Relaxed structures from a DFT study of one Ag atom on free-standing pristine monolayer h-BN, at 2% biaxial tension

They can include metastable forms and reference structures, such as a clean host or a free molecule. Learned potentials proposed many of the starting structures, and made any amorphous part.

A slab (AgB36N36, net moment 1 μB), relaxed in r2SCAN+rVV10:
73
Lattice="15.2964 0 0 -7.6482 13.247 0 0 0 14" pbc="T T F"
N 1.273 0.739 5.662
N 3.822 0.739 5.666
N 6.371 0.738 5.666
N 8.92 0.739 5.665
N 11.469 0.739 5.662
N 14.019 0.741 5.653
B 0 1.477 5.66
B 2.548 1.475 5.666
B 5.097 1.474 5.667
B 7.645 1.474 5.666
B 10.194 1.475 5.665
B 12.742 1.477 5.66
N -0.002 2.947 5.662
N 2.547 2.946 5.666
N 5.097 2.946 5.666
N 7.646 2.946 5.666
N 10.195 2.946 5.665
N 12.744 2.947 5.662
B -1.277 3.683 5.664
B 1.273 3.683 5.665
B 3.822 3.682 5.666
B 6.371 3.682 5.667
B 8.92 3.682 5.666
B 11.469 3.683 5.665
N -1.277 5.154 5.665
N 1.272 5.154 5.665
N 3.822 5.154 5.666
N 6.371 5.154 5.666
N 8.92 5.154 5.666
N 11.47 5.154 5.665
B -2.552 5.89 5.666
B -0.002 5.89 5.666
B 2.547 5.89 5.666
B 5.096 5.889 5.666
B 7.646 5.889 5.666
B 10.195 5.89 5.666
N -2.552 7.362 5.666
N -0.002 7.362 5.665
N 2.547 7.362 5.665
N 5.096 7.361 5.665
N 7.646 7.361 5.665
N 10.195 7.362 5.665
B -3.826 8.098 5.666
B -1.277 8.098 5.666
B 1.272 8.098 5.665
B 3.821 8.097 5.664
B 6.371 8.096 5.665
B 8.921 8.096 5.665
N -3.826 9.57 5.665
N -1.277 9.57 5.666
N 1.272 9.57 5.664
N 3.821 9.569 5.661
N 6.371 9.569 5.66
N 8.921 9.569 5.661
B -5.1 10.305 5.664
B -2.551 10.306 5.666
B -0.003 10.306 5.665
B 2.546 10.305 5.663
B 5.095 10.302 5.658
B 7.647 10.301 5.659
N -5.1 11.778 5.662
N -2.551 11.778 5.666
N -0.003 11.778 5.665
N 2.546 11.778 5.661
N 5.093 11.776 5.652
N 7.649 11.776 5.652
B -6.371 12.515 5.66
B -3.825 12.514 5.665
B -1.277 12.514 5.666
B 1.271 12.514 5.664
B 3.818 12.515 5.659
B 6.371 12.515 5.668
Ag 6.434 12.342 8.348

A slab (AgB36N36, net moment 1 μB), relaxed in r2SCAN+rVV10:
73
Lattice="15.2964 0 0 -7.6482 13.247 0 0 0 14" pbc="T T F"
N 1.258 0.751 5.649
N -5.112 11.785 5.65
N 7.629 11.785 5.649
N 3.808 0.748 5.659
N 6.357 0.748 5.662
N 8.906 0.748 5.663
N 11.456 0.748 5.662
N 14.005 0.748 5.657
B -0.019 1.486 5.656
B 2.536 1.486 5.656
B 5.084 1.484 5.662
B 7.632 1.484 5.663
B 10.181 1.484 5.663
B 12.729 1.484 5.661
N -0.017 2.956 5.658
N 2.534 2.956 5.659
N 5.083 2.956 5.662
N 7.632 2.955 5.663
N 10.181 2.955 5.663
N 12.73 2.956 5.662
B -1.292 3.692 5.661
B 1.258 3.692 5.66
B 3.808 3.692 5.662
B 6.358 3.692 5.663
B 8.906 3.691 5.664
B 11.455 3.692 5.663
N -1.291 5.163 5.662
N 1.258 5.163 5.661
N 3.808 5.163 5.662
N 6.357 5.163 5.663
N 8.906 5.163 5.663
N 11.456 5.163 5.663
B -2.566 5.899 5.663
B -0.016 5.899 5.662
B 2.533 5.899 5.662
B 5.083 5.899 5.663
B 7.632 5.899 5.663
B 10.181 5.899 5.663
N -2.566 7.371 5.662
N -0.016 7.371 5.663
N 2.533 7.371 5.662
N 5.082 7.371 5.662
N 7.632 7.371 5.662
N 10.181 7.371 5.662
B -3.84 8.106 5.662
B -1.291 8.107 5.663
B 1.258 8.107 5.663
B 3.808 8.107 5.662
B 6.357 8.106 5.661
B 8.907 8.105 5.662
N -3.84 9.578 5.659
N -1.291 9.579 5.662
N 1.258 9.579 5.663
N 3.808 9.579 5.662
N 6.357 9.578 5.658
N 8.906 9.578 5.658
B -5.114 10.312 5.656
B -2.565 10.315 5.661
B -0.016 10.315 5.663
B 2.533 10.315 5.663
B 5.082 10.315 5.66
B 7.631 10.31 5.655
N -2.565 11.787 5.659
N -0.016 11.787 5.663
N 2.533 11.787 5.662
N 5.081 11.787 5.658
B -6.389 12.524 5.664
B -3.837 12.524 5.657
B -1.29 12.523 5.662
B 1.258 12.523 5.663
B 3.806 12.523 5.661
B 6.352 12.524 5.655
Ag -6.557 12.411 8.351

A slab (AgB36N36, net moment 1 μB), relaxed in r2SCAN+rVV10:
73
Lattice="15.2964 0 0 -7.6482 13.247 0 0 0 14" pbc="T T F"
N 1.274 0.737 5.672
N 3.823 0.736 5.675
N 6.372 0.736 5.668
N 8.921 0.736 5.667
N 11.47 0.737 5.672
N 14.019 0.737 5.671
B -0.001 1.474 5.674
B 2.55 1.474 5.676
B 5.098 1.473 5.671
B 7.647 1.472 5.666
B 10.195 1.473 5.668
B 12.743 1.474 5.672
N -0.001 2.944 5.671
N 2.549 2.945 5.674
N 5.098 2.944 5.669
N 7.647 2.944 5.663
N 10.196 2.944 5.663
N 12.745 2.944 5.666
B -1.276 3.68 5.667
B 1.274 3.68 5.672
B 3.823 3.68 5.672
B 6.372 3.68 5.666
B 8.921 3.68 5.662
B 11.47 3.68 5.663
N -1.276 5.152 5.662
N 1.273 5.152 5.668
N 3.823 5.152 5.67
N 6.372 5.152 5.665
N 8.921 5.152 5.66
N 11.471 5.152 5.658
B -2.551 5.888 5.659
B -0.001 5.888 5.664
B 2.548 5.888 5.67
B 5.098 5.887 5.669
B 7.647 5.887 5.664
B 10.196 5.887 5.66
N -2.551 7.36 5.659
N -0.001 7.36 5.663
N 2.548 7.36 5.669
N 5.097 7.359 5.671
N 7.647 7.359 5.667
N 10.196 7.359 5.662
B -3.825 8.095 5.663
B -1.276 8.096 5.662
B 1.273 8.096 5.667
B 3.823 8.095 5.672
B 6.372 8.093 5.671
B 8.922 8.093 5.667
N -3.826 9.568 5.666
N -1.276 9.568 5.664
N 1.273 9.568 5.668
N 3.823 9.568 5.674
N 6.372 9.566 5.671
N 8.922 9.566 5.668
B -5.099 10.303 5.67
B -2.55 10.304 5.667
B -0.001 10.304 5.667
B 2.548 10.304 5.673
B 5.096 10.303 5.675
B 7.647 10.295 5.671
N -5.099 11.776 5.671
N -2.55 11.776 5.67
N -0.001 11.775 5.668
N 2.548 11.776 5.673
N 5.096 11.776 5.673
N 7.647 11.776 5.666
B -6.367 12.516 5.673
B -3.823 12.512 5.674
B -1.275 12.512 5.669
B 1.273 12.512 5.67
B 3.82 12.512 5.675
B 6.365 12.516 5.673
Ag 7.649 11.759 8.342

A slab (AgB36N36, net moment 1 μB), relaxed in r2SCAN+rVV10:
73
Lattice="15.2964 0 0 -7.6482 13.247 0 0 0 14" pbc="T T F"
N 1.265 0.741 5.657
N 3.816 0.741 5.66
N 6.364 0.741 5.667
N 8.913 0.741 5.669
N 11.462 0.741 5.667
N 14.011 0.741 5.66
B -0.017 1.481 5.661
B 2.547 1.481 5.661
B 5.092 1.478 5.666
B 7.639 1.477 5.669
B 10.187 1.477 5.669
B 12.735 1.478 5.666
N -0.011 2.95 5.66
N 2.541 2.95 5.66
N 5.09 2.949 5.666
N 7.639 2.949 5.668
N 10.188 2.949 5.668
N 12.737 2.949 5.666
B -1.286 3.686 5.666
B 1.265 3.686 5.663
B 3.817 3.686 5.666
B 6.365 3.685 5.668
B 8.913 3.685 5.669
B 11.462 3.685 5.669
N -1.285 5.157 5.667
N 1.265 5.156 5.666
N 3.815 5.157 5.667
N 6.364 5.157 5.668
N 8.913 5.156 5.669
N 11.462 5.157 5.668
B -2.56 5.893 5.669
B -0.01 5.893 5.668
B 2.54 5.893 5.668
B 5.09 5.893 5.669
B 7.639 5.892 5.669
B 10.188 5.892 5.669
N -2.559 7.364 5.668
N -0.01 7.364 5.668
N 2.54 7.364 5.668
N 5.089 7.364 5.669
N 7.639 7.364 5.668
N 10.188 7.364 5.668
B -3.834 8.1 5.669
B -1.284 8.1 5.669
B 1.265 8.1 5.669
B 3.815 8.1 5.669
B 6.364 8.1 5.669
B 8.913 8.099 5.668
N -3.834 9.572 5.667
N -1.284 9.572 5.668
N 1.265 9.572 5.669
N 3.815 9.572 5.668
N 6.364 9.572 5.667
N 8.913 9.571 5.666
B -5.108 10.305 5.666
B -2.559 10.308 5.668
B -0.01 10.308 5.669
B 2.54 10.308 5.669
B 5.089 10.308 5.668
B 7.638 10.305 5.666
N -5.108 11.779 5.66
N -2.559 11.78 5.666
N -0.01 11.78 5.668
N 2.54 11.78 5.668
N 5.089 11.78 5.666
N 7.638 11.779 5.66
B -6.383 12.507 5.661
B -3.832 12.515 5.663
B -1.284 12.516 5.668
B 1.265 12.516 5.669
B 3.814 12.516 5.668
B 6.362 12.515 5.663
Ag 1.238 0.766 8.343

A slab (AgB36N36, net moment 1 μB), relaxed in r2SCAN+rVV10:
73
Lattice="15.2964 0 0 -7.6482 13.247 0 0 0 14" pbc="T T F"
N 1.26 0.726 5.656
N 3.811 0.726 5.658
N 6.359 0.726 5.666
N 8.908 0.726 5.667
N 11.457 0.726 5.666
N 14.006 0.726 5.659
B -0.022 1.466 5.66
B 2.542 1.466 5.659
B 5.087 1.462 5.664
B 7.634 1.462 5.667
B 10.182 1.462 5.668
B 12.73 1.462 5.665
N -0.016 2.934 5.659
N 2.536 2.934 5.659
N 5.085 2.934 5.665
N 7.634 2.933 5.667
N 10.183 2.933 5.667
N 12.732 2.934 5.666
B -1.291 3.671 5.665
B 1.26 3.671 5.663
B 3.812 3.671 5.665
B 6.36 3.67 5.667
B 8.908 3.669 5.668
B 11.457 3.67 5.668
N -1.29 5.141 5.666
N 1.26 5.141 5.665
N 3.81 5.141 5.666
N 6.359 5.141 5.667
N 8.908 5.141 5.668
N 11.457 5.141 5.668
B -2.565 5.877 5.668
B -0.015 5.877 5.667
B 2.535 5.877 5.667
B 5.085 5.877 5.668
B 7.634 5.877 5.668
B 10.183 5.877 5.668
N -2.564 7.349 5.668
N -0.015 7.349 5.668
N 2.535 7.349 5.668
N 5.084 7.349 5.668
N 7.634 7.349 5.668
N 10.183 7.349 5.668
B -3.839 8.084 5.668
B -1.289 8.085 5.668
B 1.26 8.085 5.668
B 3.81 8.085 5.668
B 6.359 8.084 5.668
B 8.908 8.084 5.668
N -3.839 9.556 5.666
N -1.289 9.557 5.667
N 1.26 9.557 5.668
N 3.81 9.557 5.668
N 6.359 9.556 5.666
N 8.908 9.556 5.665
B -5.113 10.29 5.665
B -2.564 10.292 5.667
B -0.015 10.293 5.668
B 2.535 10.293 5.668
B 5.084 10.292 5.667
B 7.633 10.29 5.665
N -5.113 11.763 5.658
N -2.564 11.765 5.665
N -0.015 11.765 5.667
N 2.535 11.765 5.667
N 5.084 11.765 5.665
N 7.633 11.763 5.659
B -6.388 12.492 5.66
B -3.837 12.5 5.662
B -1.289 12.501 5.667
B 1.26 12.501 5.668
B 3.809 12.501 5.667
B 6.357 12.5 5.663
Ag 1.253 0.696 8.344
